Relaxed surfaces of CsBiSc2O6 (R-3)

Miller indices refer to the conventional cell with roughly a = 5.6 Å, c = 21.6 Å. A slab's termination, or an adsorbate's site, needn't be the most stable one. Unless it was free, the lattice is the bulk crystal's, which may come from another functional.

A (0001) slab (4 Bi, 4 Cs, 24 O and 8 Sc atoms), relaxed in r2SCAN:
40
Lattice="5.5691 0 0 0 9.646 0 0 0 30.8142" pbc="T T F"
Cs 0.059 9.612 8.562
O 1.892 3.153 10.711
O 4.655 4.862 10.705
O 1.836 6.477 10.732
O 1.817 0.026 10.826
O 4.645 1.499 10.802
O 4.696 8.108 10.824
Sc 0.01 3.219 11.605
Sc 2.794 4.823 11.702
Sc 2.787 8.036 11.729
Bi 2.788 1.613 11.844
Bi 0.009 6.43 11.789
Sc 5.568 0.004 12.12
O 3.751 3.227 12.771
O 0.932 4.803 12.753
O 3.723 6.428 12.793
O 0.943 1.683 12.886
O 0.959 7.985 12.907
O 3.655 9.645 12.928
Cs 5.541 3.385 15.349
Cs 2.813 7.869 15.465
O 4.699 1.609 17.886
O 1.826 3.268 17.907
O 1.842 9.571 17.928
O 4.631 4.825 18.021
O 4.603 8.027 18.043
O 1.853 6.451 18.062
Sc 2.785 1.603 18.695
Bi 2.775 4.824 19.025
Bi 5.565 9.641 18.97
Sc 5.567 3.218 19.085
Sc 5.56 6.43 19.112
Sc 2.775 8.034 19.209
O 3.709 0.109 20.012
O 0.968 1.581 19.988
O 3.658 3.146 19.991
O 0.949 4.777 20.082
O 3.698 6.392 20.11
O 0.893 8.101 20.103
Cs 2.725 1.642 22.252

A (0001) slab (2 Bi, 2 Cs, 12 O and 4 Sc atoms), relaxed in r2SCAN with the first 7 atoms held:
20
Lattice="5.5691 0 0 -2.7846 4.823 0 0 0 28.2442" pbc="T T F"
Cs 2.785 1.608 12.837
O 1.899 0.012 15.407
O 4.609 1.638 15.407
O 1.846 3.172 15.407
Sc 0 0 16.297
Bi 0 3.215 16.446
Sc 2.785 1.608 16.594
O -0.88 1.595 8.421
O 1.843 3.263 8.421
O -0.963 4.788 8.421
Sc 2.785 1.608 9.188
Sc 0 3.215 9.419
Bi 0 0 9.463
O 3.705 0.039 10.468
O 0.965 1.595 10.468
O 3.683 3.19 10.468
O 0.902 1.567 17.553
O -1.878 3.259 17.553
O 0.977 4.821 17.553
Cs 0 0 19.74
